Relaxed point defects in Mg2TeSe (R3m)

Each is one defect in a periodic cell, named by the atoms that it adds and removes. Nearby atoms may have rearranged, and its site needn't be the most stable one. Unless it was free, the lattice is the bulk crystal's, which may come from another functional.

One interstitial Li atom (LiMg32Se16Te16), relaxed in r2SCAN+rVV10 with the lattice free:
65
Lattice="-8.7543 -5.0543 -7.1674 0 -10.1086 7.1674 -17.5085 -10.1086 7.1674" pbc="T T T"
Li -10.943 -8.83 -2.013
Te -13.138 -10.098 -1.075
Te -8.749 -10.098 -1.075
Te -6.555 -6.297 -1.076
Mg -21.884 -15.147 0.01
Mg -17.511 -15.147 0.01
Mg -13.139 -15.147 0
Mg -8.748 -15.147 0
Mg -15.362 -11.381 0.029
Mg -10.943 -11.415 0.043
Mg -4.375 -7.574 0
Mg -8.705 -7.538 0.043
Mg -2.189 -3.776 0.001
Se -21.882 -15.146 2.577
Se -17.514 -15.146 2.577
Se -13.15 -15.132 2.567
Se -8.737 -15.132 2.567
Se -15.321 -11.358 2.582
Se -10.943 -11.355 2.587
Se -6.565 -11.358 2.582
Se -8.757 -7.568 2.587
Se -4.383 -7.591 2.567
Se -2.189 -3.776 2.627
Mg -10.943 -16.313 3.249
Mg -4.463 -5.089 3.249
Mg -24.062 -16.405 3.301
Mg -19.698 -16.403 3.318
Mg -15.333 -16.405 3.301
Mg -17.517 -12.626 3.318
Mg -13.136 -12.612 3.313
Mg -8.751 -12.612 3.313
Mg -10.943 -8.83 3.322
Mg -6.572 -8.838 3.313
Te -21.888 -20.204 6.099
Te -17.507 -20.204 6.099
Te -19.698 -16.409 6.116
Te -15.332 -16.405 6.091
Te -10.943 -16.405 6.093
Te -17.511 -12.623 6.116
Te -13.13 -12.622 6.099
Te -8.757 -12.622 6.099
Te -4.375 -12.623 6.116
Te -10.943 -8.83 6.106
Te -6.566 -8.828 6.099
Te -2.189 -8.843 6.091
Mg -24.033 -21.49 7.196
Mg -19.698 -21.469 7.178
Mg -17.511 -17.682 7.167
Mg -13.182 -17.647 7.21
Mg -15.316 -13.879 7.167
Mg -6.571 -13.879 7.167
Mg -10.943 -13.837 7.196
Se -19.698 -21.471 9.744
Se -17.503 -17.699 9.735
Se -15.297 -13.878 9.735
Se -10.943 -13.884 9.75
Se -6.59 -13.878 9.735
Se -13.129 -17.677 9.754
Mg -17.423 -15.198 10.416
Mg -21.878 -22.734 10.485
Mg -19.698 -18.953 10.468
Mg -15.315 -18.947 10.48
Mg -13.122 -15.15 10.48
Mg -8.764 -15.15 10.48
Te -15.321 -18.937 13.266
